Relaxed structures: Fm-3m Au(111) on Fm-3m Cu(100)

7 cells of Au(111) on 8 of Cu(100), with [1-21] along [011]; the film is strained by +0.2% and −0.8% in the plane and +0.4% along its normal. The learned potential PET-MAD placed the film on the substrate, for up to three pairs of terminations. DFT then relaxed up to 6 Å on each side of the interface, with the rest of the substrate held and the rest of the film rigid, and the same atoms of each slab alone.

The interface (Au35Cu56), relaxed in r2SCAN+rVV10:
91
Lattice="-5.0479 0 0 -2.5239 -10.0957 0 0 0 35.84" pbc="T T F"
Cu -5.048 -7.573 6.771
Cu -2.524 -7.573 6.771
Cu -5.048 -5.049 6.771
Cu -2.524 -5.049 6.771
Cu -5.048 -2.525 6.771
Cu -2.524 -2.525 6.771
Cu -2.524 -0.001 6.771
Cu 0 -0.001 6.771
Cu -6.311 -8.835 8.489
Cu -3.787 -8.835 8.489
Cu -6.311 -6.311 8.489
Cu -3.787 -6.311 8.489
Cu -3.787 -3.787 8.489
Cu -1.263 -3.787 8.489
Cu -3.787 -1.263 8.489
Cu -1.263 -1.263 8.489
Cu -5.047 -7.571 10.267
Cu -2.523 -7.571 10.267
Cu -5.047 -5.047 10.267
Cu -2.523 -5.047 10.267
Cu -5.047 -2.523 10.267
Cu -2.523 -2.523 10.267
Cu -2.523 0.001 10.267
Cu 0.001 0.001 10.267
Cu -6.31 -8.834 12.021
Cu -3.786 -8.834 12.021
Cu -6.31 -6.31 12.021
Cu -3.786 -6.31 12.021
Cu -3.786 -3.786 12.021
Cu -1.262 -3.786 12.021
Cu -3.786 -1.262 12.021
Cu -1.262 -1.262 12.021
Cu -5.05 -7.569 13.794
Cu -2.524 -7.568 13.794
Cu -5.051 -5.044 13.801
Cu -2.524 -5.043 13.803
Cu -5.051 -2.528 13.803
Cu -2.524 -2.527 13.804
Cu -2.525 -0.005 13.796
Cu -0.003 -0.005 13.794
Cu -6.313 -8.831 15.563
Cu -3.788 -8.84 15.564
Cu -6.311 -6.303 15.586
Cu -3.79 -6.31 15.571
Cu -3.792 -3.787 15.588
Cu -1.263 -3.786 15.612
Cu -3.792 -1.264 15.576
Cu -1.264 -1.27 15.593
Cu -5.058 -10.09 17.335
Cu -2.524 -10.072 17.343
Cu -5.048 -7.596 17.333
Cu -2.531 -7.573 17.33
Cu -5.042 -5.074 17.373
Cu -2.541 -5.059 17.365
Cu -5.041 -2.512 17.379
Cu -2.542 -2.515 17.37
Au -3.804 -6.655 19.422
Au -3.801 -3.822 19.388
Au -3.803 -0.996 19.407
Au -3.807 -9.54 19.533
Au -6.33 -8.219 19.504
Au -6.327 -5.297 19.606
Au -1.278 -2.368 19.616
Au -5.453 -9.599 21.897
Au -2.923 -8.122 21.895
Au -5.438 -6.72 21.907
Au -2.948 -5.251 21.896
Au -5.441 -3.817 21.921
Au -2.951 -2.376 21.897
Au -0.39 -0.91 21.909
Au -7.108 -9.563 24.272
Au -4.584 -8.121 24.272
Au -2.06 -6.679 24.272
Au -4.584 -5.237 24.272
Au -2.06 -3.794 24.272
Au -4.584 -2.352 24.272
Au -2.06 -0.91 24.272
Au -3.74 -9.566 26.654
Au -6.264 -8.123 26.654
Au -3.74 -6.681 26.654
Au -6.264 -5.239 26.654
Au -3.74 -3.797 26.654
Au -1.216 -2.354 26.654
Au -3.74 -0.912 26.654
Au -5.42 -9.561 29.094
Au -2.896 -8.119 29.094
Au -5.42 -6.677 29.094
Au -2.896 -5.235 29.094
Au -5.42 -3.792 29.094
Au -2.896 -2.35 29.094
Au -0.372 -0.908 29.094

The strained slab of Fm-3m Au(111) alone (Au35), relaxed in r2SCAN+rVV10:
35
Lattice="-5.0479 0 0 -2.5239 -10.0957 0 0 0 23.04" pbc="T T F"
Au -3.788 -9.623 6.764
Au -6.312 -8.18 6.764
Au -3.788 -6.738 6.764
Au -6.312 -5.296 6.764
Au -3.787 -3.853 6.764
Au -1.263 -2.411 6.764
Au -3.787 -0.969 6.764
Au -5.477 -9.61 9.166
Au -2.953 -8.167 9.166
Au -5.476 -6.725 9.166
Au -2.952 -5.283 9.166
Au -5.476 -3.841 9.166
Au -2.953 -2.398 9.166
Au -0.429 -0.956 9.166
Au -7.147 -9.592 11.525
Au -4.623 -8.15 11.525
Au -2.099 -6.707 11.525
Au -4.623 -5.265 11.525
Au -2.099 -3.823 11.525
Au -4.623 -2.381 11.525
Au -2.099 -0.938 11.525
Au -3.779 -9.594 13.907
Au -6.303 -8.152 13.907
Au -3.779 -6.71 13.907
Au -6.303 -5.267 13.907
Au -3.779 -3.825 13.907
Au -1.255 -2.383 13.907
Au -3.779 -0.941 13.907
Au -5.459 -9.59 16.347
Au -2.935 -8.148 16.347
Au -5.459 -6.705 16.347
Au -2.935 -5.263 16.347
Au -5.459 -3.821 16.347
Au -2.935 -2.379 16.347
Au -0.411 -0.936 16.347
